Relaxed point defects in AsBiO4 (C2/c)

Each is one defect in a periodic cell, named by the atoms that it adds and removes. Nearby atoms may have rearranged, and its site needn't be the most stable one. Unless it was free, the lattice is the bulk crystal's, which may come from another functional.

One O vacancy (As12Bi12O47, charge +2), loosely relaxed in r2SCAN:
71
Lattice="4.358 -7.053 5.0568 4.358 7.053 5.0568 -2.7337 0 10.1203" pbc="T T T"
As 2.166 3.502 2.513
O 2.39 -2.101 4.08
O 2.387 2.491 4.172
As 1.468 -3.481 5.029
O 3.015 0.43 5.23
O 3.116 -4.14 5.293
As 1.508 1.336 5.339
O 3.158 5.221 5.328
O 0.594 -0.123 6.009
Bi 3.875 -5.951 6.189
Bi 3.99 -1.235 6.34
Bi 4.115 3.543 6.394
O 1.728 -2.512 6.629
O 1.79 2.212 6.813
O 4.91 -4.266 7.309
O 4.87 0.545 7.299
O 4.941 5.362 7.371
As 0.819 -1.178 7.612
O 2.444 -5.223 7.813
O 2.453 -0.492 7.858
O 2.439 4.272 7.877
O 5.62 2.602 8.449
O 5.63 -2.183 8.502
O -0.098 0.175 8.542
Bi 3.366 -3.505 8.81
Bi 3.369 1.237 8.9
Bi 3.193 5.993 8.909
O 1.069 -2.197 9.179
O 6.746 0.215 9.197
O 1.04 2.591 9.242
O 4.274 -5.299 9.783
O 4.228 -0.544 9.835
O 4.19 4.22 9.827
As 5.871 -1.206 10.104
As 0.147 1.172 10.137
O 1.785 -4.262 10.313
O 1.778 0.499 10.387
O 1.738 5.23 10.403
O 4.961 -2.57 11.044
O 4.937 2.156 10.992
O -0.779 -0.191 11.109
Bi 2.6 -5.937 11.42
Bi 2.739 -1.248 11.354
Bi 2.649 3.454 11.369
O 0.432 -2.686 11.682
O 6.072 -0.206 11.717
O 0.372 2.135 11.754
O 3.559 -4.19 12.374
O 3.52 0.513 12.366
O 3.54 5.217 12.366
As -0.415 -1.393 12.47
As 5.157 1.173 12.611
As 5.159 -3.458 12.723
O 1.078 -5.201 12.914
O 1.066 -0.545 12.885
O 1.08 4.15 12.926
O 4.23 2.547 13.508
O 4.23 -2.121 13.568
Bi 1.903 1.232 13.891
Bi 1.961 5.914 13.871
Bi 2.043 -3.47 13.952
O 5.387 0.19 14.242
O 2.859 -5.242 14.906
O 2.811 -0.504 14.909
O 2.889 4.229 14.946
As 4.51 3.456 15.082
As 4.446 -1.149 15.199
O 3.574 2.135 16.041
O 3.56 -2.556 16.085
O 4.697 -0.189 16.789
As 3.79 1.192 17.684

One O vacancy (As12Bi12O47, charge +1, atomic moments summing to 0.8 μB), loosely relaxed in r2SCAN:
71
Lattice="4.358 -7.053 5.0568 4.358 7.053 5.0568 -2.7337 0 10.1203" pbc="T T T"
O 2.402 -2.177 4.174
O 2.381 2.489 4.162
As 1.483 -3.506 5.057
O 3.031 0.434 5.221
O 3.128 -4.194 5.318
As 1.512 1.324 5.318
O 3.143 5.198 5.301
O 0.61 -0.16 5.962
Bi 3.935 -5.962 6.212
Bi 3.988 -1.244 6.321
Bi 4.096 3.506 6.361
O 1.72 -2.547 6.688
O 1.757 2.187 6.805
O 4.906 -4.262 7.316
O 4.877 0.528 7.296
O 4.859 5.261 7.322
As 0.82 -1.173 7.604
As 6.525 1.185 7.574
O 2.46 -5.236 7.834
O 2.459 -0.489 7.846
O 2.43 4.242 7.868
O 5.617 -2.186 8.496
O -0.086 0.22 8.464
O 5.62 2.563 8.477
Bi 3.359 -3.496 8.813
Bi 3.376 1.246 8.886
Bi 3.25 5.946 8.873
O 1.049 -2.153 9.207
O 6.76 0.2 9.193
O 1.026 2.599 9.233
O 4.269 -5.295 9.784
O 4.238 -0.522 9.83
O 4.194 4.195 9.85
As 5.864 -1.204 10.109
As 0.125 1.188 10.099
O 1.779 -4.21 10.357
O 1.773 0.526 10.365
O 1.751 5.214 10.394
O 4.96 -2.571 11.036
O -0.773 -0.176 10.962
O 4.949 2.151 11.014
Bi 2.663 -1.242 11.333
Bi 2.607 -5.933 11.409
Bi 2.653 3.452 11.384
O 0.365 -2.588 11.72
O 6.091 -0.211 11.721
O 0.353 2.135 11.744
O 3.541 -4.171 12.367
O 3.545 0.51 12.362
O 3.539 5.216 12.369
As -0.49 -1.233 12.566
As 5.171 1.17 12.631
As -0.567 3.502 12.629
As 5.141 -3.454 12.714
O 1.078 -5.202 12.909
O 1.203 -0.565 12.891
O 1.075 4.161 12.92
O 4.261 2.553 13.541
O 4.227 -2.112 13.57
Bi 1.967 -3.445 13.918
Bi 1.954 1.215 13.877
Bi 1.965 5.922 13.889
O 5.403 0.191 14.259
O 2.844 -5.196 14.881
O 2.84 -0.484 14.945
O 2.862 4.204 14.921
As 4.498 3.503 15.136
As 4.464 -1.159 15.201
O 3.562 -2.55 16.091
O 3.582 2.152 16.072
O 4.72 -0.192 16.796

One Bi vacancy (As12Bi11O48, charge -3), loosely relaxed in r2SCAN:
71
Lattice="4.358 -7.053 5.0568 4.358 7.053 5.0568 -2.7337 0 10.1203" pbc="T T T"
As 2.192 3.549 2.546
O 1.287 0.166 3.465
O 2.42 -2.138 4.114
O 2.431 2.546 4.165
As 1.484 -3.507 5.041
As 1.501 1.162 5.041
O 3.154 0.515 5.315
O 3.03 -4.179 5.42
O 3.125 5.195 5.354
O 0.586 -0.168 5.99
Bi 4.016 -1.211 6.319
Bi 4.014 3.422 6.317
O 1.667 -2.516 6.704
O 1.73 2.15 6.672
O 5.004 -4.176 7.222
O 4.881 0.517 7.327
O 4.911 5.192 7.289
As 0.804 -1.145 7.612
As 6.535 1.162 7.6
O 2.454 -5.383 7.821
O 2.463 -0.482 7.847
O 2.459 4.189 7.843
Bi 3.363 -3.648 8.544
O 5.616 -2.134 8.526
O -0.052 0.222 8.516
O 5.604 2.546 8.476
Bi 3.309 6.108 8.597
Bi 3.305 1.249 8.916
O 1.033 -2.127 9.223
O 6.749 0.167 9.177
O 1.05 2.566 9.216
O 4.228 -5.212 9.831
O 4.238 4.272 9.822
O 4.191 -0.512 9.861
As 0.141 -3.523 10.116
As 5.84 -1.178 10.116
As 0.128 1.164 10.182
O 1.778 -4.19 10.344
O 1.811 5.304 10.321
O 1.783 0.488 10.394
O 4.93 -2.579 11.021
O -0.698 -0.296 11.019
O 4.878 2.158 11.015
Bi 2.648 -5.897 11.377
Bi 2.648 -1.339 11.378
Bi 2.647 3.621 11.382
O 0.374 -2.582 11.739
O 5.995 -0.298 11.745
O 0.423 2.159 11.746
O 3.519 -4.187 12.416
O 3.518 0.489 12.366
O 3.49 5.304 12.441
As 5.159 -3.523 12.644
As -0.538 -1.18 12.646
As 5.174 1.163 12.58
O 1.077 -5.212 12.932
O 1.113 -0.516 12.9
O 1.066 4.271 12.942
O 4.268 -2.127 13.539
O 4.248 2.568 13.544
Bi 2.003 1.248 13.849
Bi 1.944 -3.645 14.222
O 5.355 0.221 14.246
Bi 2.005 6.11 14.171
O 2.849 -5.386 14.934
O 2.843 -0.481 14.913
O 2.843 4.191 14.92
As 4.498 -1.146 15.149
O 3.636 -2.514 16.059
O 3.572 2.152 16.089
O 4.719 -0.166 16.77

One Bi vacancy (As12Bi11O48, charge -2, atomic moments summing to 0.9 μB), loosely relaxed in r2SCAN:
71
Lattice="4.358 -7.053 5.0568 4.358 7.053 5.0568 -2.7337 0 10.1203" pbc="T T T"
O 1.29 0.154 3.474
O 2.432 -2.155 4.121
O 2.424 2.547 4.159
As 1.495 1.168 5.046
O 3.148 0.522 5.318
O 3.022 -4.192 5.417
O 3.121 5.196 5.353
O 0.581 -0.163 5.99
Bi 4.023 -1.203 6.321
Bi 4.01 3.427 6.313
O 1.672 -2.523 6.693
O 1.716 2.154 6.673
O 5.005 -4.18 7.213
O 4.887 0.525 7.326
O 4.917 5.185 7.293
As 0.811 -1.144 7.602
As 6.541 1.17 7.599
O 2.446 -5.373 7.779
O 2.463 -0.482 7.843
O 2.454 4.187 7.844
O 5.607 -2.143 8.52
O -0.057 0.212 8.53
O 5.603 2.547 8.483
Bi 3.348 -3.649 8.552
Bi 3.311 6.096 8.601
Bi 3.312 1.249 8.918
O 1.055 -2.141 9.208
O 6.749 0.164 9.174
O 1.039 2.567 9.225
O 4.216 -5.216 9.821
O 4.224 4.279 9.82
O 4.196 -0.516 9.855
As 0.144 -3.527 10.109
As 5.841 -1.183 10.108
As 5.822 3.552 10.093
As 0.148 1.158 10.181
O 1.785 -4.197 10.331
O 1.809 5.311 10.323
O 1.787 0.48 10.398
O 4.926 -2.571 11.026
O -0.699 -0.291 11.029
O 4.877 2.157 11.01
Bi 2.643 -5.906 11.381
Bi 2.656 -1.334 11.382
Bi 2.642 3.626 11.382
O 0.384 -2.567 11.726
O 5.989 -0.291 11.743
O 0.421 2.154 11.752
O 3.508 -4.181 12.427
O 3.509 0.489 12.365
O 3.498 5.304 12.44
As 5.157 -3.522 12.649
As 5.152 1.162 12.589
As -0.538 -1.186 12.652
As -0.53 3.554 12.666
O 1.083 -5.203 12.94
O 1.11 -0.524 12.91
O 1.072 4.275 12.942
O 4.26 -2.126 13.546
O 4.253 2.57 13.535
Bi 1.987 1.253 13.842
Bi 1.981 -3.66 14.223
O 5.363 0.227 14.242
Bi 2.003 6.1 14.165
O 2.846 -0.473 14.916
O 2.853 4.194 14.918
O 2.854 -5.396 14.968
As 4.497 -1.14 15.152
O 3.637 -2.516 16.062
O 3.581 2.162 16.096
O 4.725 -0.156 16.77

One As vacancy (As11Bi12O48, charge -5), loosely relaxed in r2SCAN:
71
Lattice="4.358 -7.053 5.0568 4.358 7.053 5.0568 -2.7337 0 10.1203" pbc="T T T"
As 2.235 3.617 2.633
O 1.307 0.264 3.413
O 2.372 -2.139 4.138
O 2.369 2.638 4.305
As 1.495 1.176 5.058
O 3.08 -4.21 5.34
O 3.144 0.508 5.299
O 3.176 5.273 5.325
O 0.62 -0.288 5.81
Bi 4.082 -1.215 6.318
Bi 3.938 3.47 6.282
Bi 4.37 -5.955 6.366
O 1.709 -2.596 6.646
O 1.683 2.087 6.703
O 4.917 0.477 7.309
O 4.929 -4.107 7.373
O 4.871 5.064 7.448
As 0.753 -1.269 7.482
As 6.526 1.155 7.603
O 2.479 4.34 7.724
O 2.418 -0.598 7.8
O 2.432 -5.181 7.863
O -0.082 0.081 8.239
O 5.638 -2.108 8.526
O 5.622 2.533 8.483
Bi 2.978 1.251 8.805
Bi 3.265 -3.487 8.853
Bi 3.411 5.934 8.891
O 1.196 2.754 9.127
O 1.016 -2.219 9.198
O 6.812 0.221 9.182
O 4.268 -0.493 9.832
O 4.172 4.13 9.848
O 4.204 -5.21 9.873
As 5.893 -1.11 10.13
As 5.813 3.459 10.1
O 1.784 -4.245 10.397
O 1.872 0.565 10.416
O 1.751 5.256 10.358
O 4.977 -2.565 11.034
O 4.894 2.128 11.048
O -0.938 -0.404 11.108
Bi 2.27 3.37 11.248
Bi 2.624 -1.153 11.273
Bi 2.731 -5.955 11.497
O 0.363 -2.625 11.735
O 6.083 -0.183 11.746
O 0.337 2.267 11.996
O 3.51 5.041 12.336
O 3.551 -4.163 12.42
O 3.546 0.476 12.439
As -0.573 -1.266 12.602
As 5.18 1.194 12.627
As 5.189 -3.435 12.69
O 1.069 -5.179 12.854
O 1.065 -0.54 12.873
O 1.103 4.36 12.956
O 4.252 -2.078 13.558
O 4.242 2.507 13.601
Bi 1.884 1.253 13.795
Bi 1.991 -3.55 14.02
Bi 2.343 6.033 14.043
O 5.419 0.216 14.253
O 2.743 -5.268 14.877
O 2.83 -0.457 14.896
O 2.864 4.148 14.934
As 4.477 -1.1 15.153
As 4.495 3.451 15.198
O 3.597 -2.484 16.096
O 3.554 2.134 16.097
O 4.731 -0.157 16.749

One As vacancy (As11Bi12O48, charge -4, atomic moments summing to 0.9 μB), loosely relaxed in r2SCAN:
71
Lattice="4.358 -7.053 5.0568 4.358 7.053 5.0568 -2.7337 0 10.1203" pbc="T T T"
As 2.23 3.623 2.63
O 1.298 0.261 3.412
O 2.371 -2.143 4.141
O 2.372 2.637 4.291
As 1.495 1.176 5.058
O 3.088 -4.213 5.334
O 3.143 0.509 5.296
O 3.172 5.268 5.322
O 0.617 -0.287 5.825
Bi 4.08 -1.214 6.316
Bi 3.936 3.465 6.28
Bi 4.353 -5.927 6.358
O 1.712 -2.6 6.65
O 1.691 2.089 6.704
O 4.905 0.488 7.317
O 4.928 -4.108 7.371
O 4.87 5.086 7.427
As 0.759 -1.276 7.485
As 6.524 1.16 7.603
O 2.479 4.318 7.745
O 2.42 -0.596 7.801
O 2.444 -5.192 7.856
O -0.088 0.06 8.268
O 5.636 -2.104 8.522
O 5.617 2.536 8.486
Bi 2.996 1.222 8.813
Bi 3.267 -3.488 8.856
Bi 3.412 5.938 8.892
O 1.176 2.737 9.124
O 1.023 -2.228 9.193
O 6.81 0.221 9.184
O 4.26 -0.49 9.838
O 4.205 -5.212 9.877
O 4.176 4.135 9.851
As 5.892 -1.108 10.128
As 5.814 3.458 10.102
O 1.783 -4.249 10.397
O 1.838 0.534 10.405
O 1.749 5.253 10.359
O 4.978 -2.56 11.031
O 4.897 2.129 11.046
O -0.919 -0.387 11.11
Bi 2.627 -1.172 11.292
Bi 2.297 3.387 11.254
Bi 2.716 -5.953 11.487
O 0.366 -2.62 11.736
O 6.089 -0.186 11.743
O 0.344 2.288 11.966
O 3.505 5.046 12.332
O 3.551 -4.163 12.414
O 3.542 0.48 12.424
As -0.57 -1.266 12.616
As 5.182 1.19 12.627
As 5.185 -3.435 12.675
O 1.073 -5.182 12.87
O 1.064 -0.539 12.879
O 1.109 4.355 12.96
O 4.249 -2.083 13.557
O 4.245 2.504 13.599
Bi 1.898 1.25 13.806
Bi 1.988 -3.53 14.001
Bi 2.316 6.016 14.037
O 5.417 0.213 14.251
O 2.777 -5.237 14.887
O 2.832 -0.453 14.896
O 2.865 4.151 14.934
As 4.476 -1.103 15.154
As 4.496 3.453 15.197
O 3.591 -2.475 16.101
O 3.555 2.137 16.099
O 4.727 -0.154 16.752

One interstitial O atom (As12Bi12O49, charge -2), loosely relaxed in r2SCAN:
73
Lattice="4.358 -7.053 5.0568 4.358 7.053 5.0568 -2.7337 0 10.1203" pbc="T T T"
O 1.35 0.081 3.537
O 2.518 -2.194 4.142
O 2.409 2.539 4.156
As 1.514 -3.486 5.052
As 1.532 1.148 5.104
O 3.148 -4.193 5.345
O 3.188 0.575 5.348
O 3.145 5.193 5.33
O 0.612 -0.236 6.043
Bi 3.892 -6.007 6.205
Bi 4.05 -1.175 6.429
Bi 4.007 3.437 6.377
O 1.778 -2.566 6.686
O 1.744 2.163 6.664
O 4.993 5.152 7.308
O 4.918 0.575 7.378
O 4.853 -4.647 7.621
As 6.367 -3.662 7.589
As 0.816 -1.257 7.618
As 6.547 1.258 7.647
O 2.401 -5.214 7.75
O 2.417 -0.516 7.926
O 2.435 4.206 7.932
O 5.576 -2.155 8.483
O 5.613 2.598 8.521
O -0.125 0.088 8.556
Bi 3.541 6.088 8.803
Bi 3.32 -3.603 8.882
Bi 3.251 1.231 8.947
O 1.045 2.391 9.125
O 1.075 -2.239 9.219
O 6.771 0.19 9.195
O 4.208 -0.537 9.85
O 4.298 4.324 9.824
O 4.179 -5.349 9.937
As 5.849 -1.208 10.061
As 0.137 1.099 10.137
O 1.762 -4.317 10.38
O 1.758 0.454 10.425
O 2.234 5.894 10.56
O 5.043 -2.688 10.835
O 4.909 2.192 10.971
O -0.761 -0.24 11.079
Bi 2.286 3.744 11.072
Bi 2.748 -1.36 11.411
Bi 2.711 -5.971 11.598
O 6.039 -0.196 11.649
O 0.412 -2.586 11.71
O 0.322 2.117 11.723
O 3.498 0.54 12.304
O 3.553 -4.167 12.404
As 5.164 -3.433 12.537
As 5.115 1.232 12.532
O 3.587 5.047 12.484
As -0.463 -1.246 12.646
O 0.945 4.207 12.821
O 1.169 -0.572 12.93
O 1.059 -5.132 12.989
O 4.241 -1.971 13.055
O 4.225 2.506 13.576
Bi 2.019 1.236 13.863
Bi 2.003 5.82 13.897
Bi 2.165 -3.4 14.148
O 5.442 0.291 14.13
O 2.851 -5.309 14.894
O 2.972 -0.52 14.923
O 2.832 4.123 14.929
O 4.788 -2.567 15.238
As 4.703 -0.879 15.183
As 4.509 3.474 15.177
O 3.566 2.152 16.113
O 2.822 -2.887 16.337
O 4.712 -0.146 16.832

One interstitial O atom (As12Bi12O49, charge -1, atomic moments summing to 0.9 μB), loosely relaxed in r2SCAN:
73
Lattice="4.358 -7.053 5.0568 4.358 7.053 5.0568 -2.7337 0 10.1203" pbc="T T T"
As 2.069 3.384 2.617
O 1.335 0.105 3.505
O 2.5 -2.194 4.135
O 2.417 2.515 4.203
As 1.496 -3.499 5.043
As 1.507 1.133 5.11
O 3.145 -4.198 5.334
O 3.164 0.524 5.342
O 3.153 5.207 5.367
O 0.597 -0.236 6.014
Bi 3.931 -5.979 6.257
Bi 4.035 3.412 6.348
Bi 3.997 -1.209 6.372
O 1.751 -2.559 6.675
O 1.74 2.133 6.681
O 4.903 0.529 7.344
O 5.005 5.131 7.298
O 4.857 -4.549 7.608
As 0.807 -1.234 7.612
O 2.417 -5.16 7.757
O 2.427 -0.514 7.891
O 2.495 4.162 7.91
O 5.6 -2.195 8.534
O -0.114 0.136 8.534
O 5.629 2.559 8.5
Bi 3.517 6.04 8.727
Bi 3.332 -3.543 8.905
Bi 3.291 1.236 8.918
O 1.068 2.446 9.143
O 1.068 -2.2 9.214
O 6.778 0.165 9.171
O 4.28 4.302 9.816
O 4.183 -5.314 9.92
O 4.217 -0.534 9.85
As 5.862 -1.205 10.092
As 0.134 1.114 10.136
O 1.766 -4.275 10.384
O 1.766 0.459 10.406
O 2.118 5.73 10.386
O 5.016 -2.634 10.942
O 4.905 2.192 10.97
O -0.761 -0.241 11.055
Bi 2.348 3.695 11.16
Bi 2.746 -1.293 11.428
Bi 2.701 -5.979 11.512
O 0.424 -2.577 11.722
O 6.052 -0.165 11.665
O 0.332 2.091 11.765
O 3.512 0.559 12.33
O 3.552 -4.145 12.402
O 3.544 5.13 12.44
As 5.2 -3.486 12.6
As -0.474 -1.222 12.638
As 5.137 1.262 12.557
O 1.15 -0.544 12.922
O 0.993 4.166 12.917
O 1.072 -5.172 12.957
O 4.399 -1.947 13.255
O 4.231 2.568 13.543
Bi 2.011 1.24 13.887
Bi 1.985 5.866 13.926
Bi 2.024 -3.457 14.013
O 5.414 0.37 14.165
O 2.85 -5.28 14.908
O 2.921 -0.555 14.893
O 2.851 4.16 14.932
As 4.652 -0.976 15.031
As 4.508 3.497 15.165
O 4.622 -2.654 15.494
O 3.571 2.15 16.09
O 2.944 -2.889 16.341
O 4.725 -0.158 16.753
As 3.815 1.187 17.708

One interstitial Bi atom (As12Bi13O48, charge +5), loosely relaxed in r2SCAN:
73
Lattice="4.358 -7.053 5.0568 4.358 7.053 5.0568 -2.7337 0 10.1203" pbc="T T T"
As 2.081 -1.086 2.431
O 1.209 0.223 3.395
O 2.501 -2.02 3.977
O 2.332 2.582 4.127
As 1.696 -3.384 4.634
As 1.476 1.204 5.022
O 3.101 -4.254 5.147
O 3.127 5.161 5.236
O 3.103 0.524 5.275
O 0.568 -0.141 5.935
Bi 3.921 -5.876 6.341
O 1.957 -2.482 6.327
Bi 4.034 -1.195 6.327
Bi 3.826 3.436 6.314
O 1.683 2.174 6.648
O 4.799 -4.127 7.332
O 4.909 0.455 7.429
O 4.848 5.17 7.356
As 6.458 -3.538 7.579
As 0.803 -0.72 7.619
As 6.562 1.074 7.619
O 2.463 -0.254 7.741
O 2.141 -5.14 7.841
O 2.412 4.156 7.907
O 5.63 2.52 8.422
O 5.606 -2.134 8.471
O -0.254 0.363 8.454
O 1.157 -2.009 8.884
Bi 3.498 1.26 8.939
Bi 3.48 5.847 8.972
Bi 3.674 -3.341 9.101
O 6.792 0.189 9.25
O 0.882 2.576 9.256
O 4.174 -5.257 9.788
O 4.23 -0.531 9.892
O 4.348 4.048 9.905
As 5.873 -1.192 10.082
As -0.006 1.138 10.112
O 1.651 0.494 10.302
O 1.619 -4.086 10.354
O 1.697 5.213 10.403
O 4.968 -2.608 10.945
O -0.918 -0.232 10.939
Bi 2.074 3.258 11.046
O 4.708 1.883 11.219
Bi 2.448 -5.898 11.26
Bi 2.416 -1.268 11.287
O 0.283 -2.515 11.714
O 0.24 2.1 11.722
O 6.145 -0.407 11.754
O 3.508 -4.206 12.308
O 3.699 5.196 12.283
O 3.45 0.223 12.492
Bi 5.022 3.528 12.492
As 5.137 -3.527 12.597
As 5.114 0.696 12.604
O 0.986 -0.437 12.747
O 1.041 4.097 12.844
O 1.062 -5.218 12.853
O 4.225 -2.189 13.532
O 4.022 2.439 13.844
Bi 1.92 5.842 13.846
Bi 2.135 -3.46 13.896
Bi 1.868 1.187 13.873
O 5.365 0.121 14.276
O 2.793 -0.535 14.913
O 2.746 -5.217 14.955
O 2.808 4.198 14.993
As 4.414 -1.217 15.169
As 4.267 3.369 15.494
O 3.544 -2.618 16.049
O 3.454 2.005 16.172
O 4.673 -0.272 16.805

One interstitial Bi atom (As12Bi13O48, charge +3), loosely relaxed in r2SCAN:
73
Lattice="4.358 -7.053 5.0568 4.358 7.053 5.0568 -2.7337 0 10.1203" pbc="T T T"
As 2.049 -1.072 2.615
O 1.236 0.292 3.448
O 2.279 -2.111 4.177
O 2.368 2.545 4.234
As 1.478 1.151 5.129
O 3.107 -4.155 5.246
O 3.128 0.5 5.333
O 3.181 5.255 5.316
O 0.613 -0.255 5.979
Bi 3.881 -5.944 6.236
Bi 4.05 -1.266 6.289
Bi 4.113 3.515 6.384
O 1.742 -2.643 6.666
O 1.761 2.127 6.704
O 4.995 -4.079 7.248
O 4.911 0.431 7.368
O 4.822 5.266 7.422
As 0.959 3.565 7.522
As 0.861 -1.321 7.557
As 6.499 1.18 7.585
O 2.449 -5.141 7.82
O 2.524 -0.667 7.842
O 2.529 4.287 7.81
As 6.438 -3.373 7.953
O 0.055 0.033 8.468
O 5.59 2.566 8.485
O 5.559 -2.069 8.683
Bi 3.274 1.139 8.798
Bi 3.202 -3.467 8.92
Bi 3.323 5.988 8.953
O 1.133 2.659 9.116
O 1.072 -2.274 9.196
O 6.788 0.253 9.254
O -1.523 1.246 9.632
O 4.21 -5.206 9.929
O 4.171 4.154 9.87
O 4.266 -0.444 9.971
As 5.918 -1.083 10.199
As 0.128 0.639 10.181
As 5.764 3.455 10.17
O 1.821 0.282 10.347
O 1.752 -4.225 10.469
O 1.768 5.271 10.476
O 4.906 2.114 11.047
O 5.005 -2.477 11.094
O -0.844 -0.491 11.06
Bi 2.669 3.406 11.339
O 0.277 1.972 11.396
Bi 2.92 -1.272 11.504
Bi 2.803 -5.86 11.58
O 0.155 -2.628 11.735
O 6.144 -0.144 11.793
O 3.558 0.516 12.446
O 3.574 5.097 12.365
O 3.606 -4.048 12.458
As 5.176 1.217 12.689
O 1.007 -5.182 12.936
O 1.007 -0.543 12.925
O 1.064 3.977 12.986
Bi 1.258 -3.182 13.435
O 4.367 -2.002 13.644
O 4.246 2.539 13.557
Bi 1.961 5.861 13.823
Bi 1.921 1.238 13.939
O 5.484 0.329 14.304
O 2.888 -0.427 14.94
O 2.846 4.165 14.886
Bi 3.587 -3.739 15.002
As 4.46 3.46 15.148
As 4.582 -0.912 15.235
O 3.519 2.115 16.067
O 3.691 -2.165 16.478
O 4.814 -0.045 16.809

One interstitial Bi atom (As12Bi13O48, charge +4, atomic moments summing to 0.9 μB), loosely relaxed in r2SCAN:
73
Lattice="4.358 -7.053 5.0568 4.358 7.053 5.0568 -2.7337 0 10.1203" pbc="T T T"
As 2.055 -1.078 2.612
O 1.232 0.292 3.436
O 2.285 -2.113 4.185
O 2.37 2.542 4.251
As 1.471 1.13 5.114
O 3.097 -4.157 5.265
O 3.119 0.488 5.31
O 3.172 5.236 5.312
O 0.597 -0.249 5.985
Bi 3.868 -5.936 6.265
Bi 4.015 -1.246 6.284
Bi 4.144 3.496 6.394
O 1.721 -2.637 6.679
O 1.776 2.095 6.69
O 5.016 -4.084 7.229
O 4.902 0.447 7.372
O 4.833 5.257 7.422
As 0.998 3.519 7.455
As 0.85 -1.302 7.568
As 6.499 1.175 7.595
O 2.445 -5.141 7.82
O 2.507 -0.648 7.846
O 2.526 4.294 7.773
As 6.421 -3.399 7.991
O 0.033 0.061 8.489
O 5.603 2.577 8.486
O 5.572 -2.043 8.643
Bi 3.308 1.131 8.83
Bi 3.182 -3.453 8.905
Bi 3.299 5.977 8.939
O 1.182 2.676 9.088
O 1.064 -2.26 9.206
O 6.782 0.262 9.27
O -1.504 1.355 9.665
O 4.214 -5.196 9.926
O 4.165 4.156 9.869
O 4.263 -0.468 9.98
As 5.918 -1.085 10.198
As 0.155 0.626 10.198
As 5.757 3.462 10.181
O 1.834 0.257 10.355
O 1.762 -4.206 10.468
O 1.754 5.27 10.459
O -0.86 -0.48 11.042
O 4.9 2.111 11.045
O 5 -2.5 11.07
O 0.315 1.982 11.371
Bi 2.689 3.427 11.361
Bi 2.804 -5.865 11.548
Bi 2.911 -1.287 11.525
O 0.177 -2.622 11.769
O 6.14 -0.154 11.804
O 3.556 5.13 12.38
O 3.632 -4.072 12.484
O 3.559 0.505 12.452
As 5.169 1.216 12.688
O 1.019 -5.199 12.929
O 1.011 -0.545 12.917
O 1.027 4.014 12.959
Bi 1.254 -3.22 13.494
O 4.247 2.546 13.552
O 4.327 -2.006 13.676
Bi 1.925 5.862 13.836
Bi 1.922 1.236 13.925
O 5.48 0.341 14.314
O 2.849 4.167 14.896
Bi 3.695 -3.747 14.951
O 2.876 -0.39 14.958
As 4.465 3.456 15.148
As 4.566 -0.897 15.226
O 3.537 2.115 16.075
O 3.666 -2.207 16.366
O 4.774 -0.103 16.847

One interstitial Bi atom (As12Bi13O48, charge +2, atomic moments summing to 0.9 μB), loosely relaxed in r2SCAN:
73
Lattice="4.358 -7.053 5.0568 4.358 7.053 5.0568 -2.7337 0 10.1203" pbc="T T T"
As 2.061 -1.088 2.611
O 1.267 0.304 3.431
O 2.28 -2.11 4.177
O 2.357 2.562 4.358
O 3.077 -4.178 5.217
As 1.48 1.134 5.163
O 3.135 0.491 5.336
O 3.182 5.259 5.327
O 0.626 -0.278 5.973
Bi 3.893 -5.91 6.276
Bi 4.104 -1.253 6.273
Bi 4.11 3.498 6.384
O 1.742 -2.659 6.668
O 1.726 2.091 6.76
O 4.777 -4.084 7.258
O 4.918 0.438 7.365
O 4.836 5.245 7.427
As 0.943 3.572 7.542
As 0.878 -1.333 7.559
As 6.508 1.192 7.587
O 2.412 -5.137 7.817
O 2.543 -0.686 7.832
O 2.519 4.299 7.802
As 6.467 -3.471 7.976
O 0.083 0.049 8.45
O 5.569 2.568 8.481
O 5.584 -2.098 8.655
Bi 3.257 1.133 8.8
Bi 3.245 -3.477 8.909
Bi 3.307 6.006 8.929
O 1.143 2.692 9.144
O 1.066 -2.276 9.203
O 6.781 0.24 9.225
O -1.52 1.248 9.644
O 4.207 -5.233 9.935
O 4.173 4.181 9.869
O 4.262 -0.467 9.95
As 5.916 -1.096 10.173
As 0.128 0.607 10.165
As 5.753 3.46 10.162
O 1.821 0.225 10.324
O 1.74 -4.247 10.465
O 1.792 5.308 10.452
O -0.837 -0.524 11.046
O 4.887 2.118 11.031
O 5.008 -2.506 11.08
O 0.3 1.89 11.407
Bi 2.655 3.447 11.352
Bi 2.938 -1.299 11.502
Bi 2.779 -5.855 11.597
O 0.198 -2.636 11.771
O 6.111 -0.153 11.773
O 3.536 0.522 12.411
O 3.586 5.11 12.381
O 3.589 -4.053 12.48
As 5.154 1.217 12.667
O 1.019 -0.555 12.915
O 1.012 -5.153 12.954
O 1.141 4.041 13.021
Bi 1.298 -3.174 13.488
O 4.352 -2.018 13.628
O 4.216 2.531 13.563
Bi 1.891 1.252 13.887
Bi 1.951 5.881 13.853
O 5.477 0.323 14.265
O 2.882 -0.343 14.897
O 2.862 4.186 14.927
Bi 3.619 -3.768 15.068
As 4.567 -0.889 15.223
As 4.466 3.454 15.158
O 3.506 2.141 16.09
O 3.729 -2.038 16.348
O 4.846 0.031 16.777
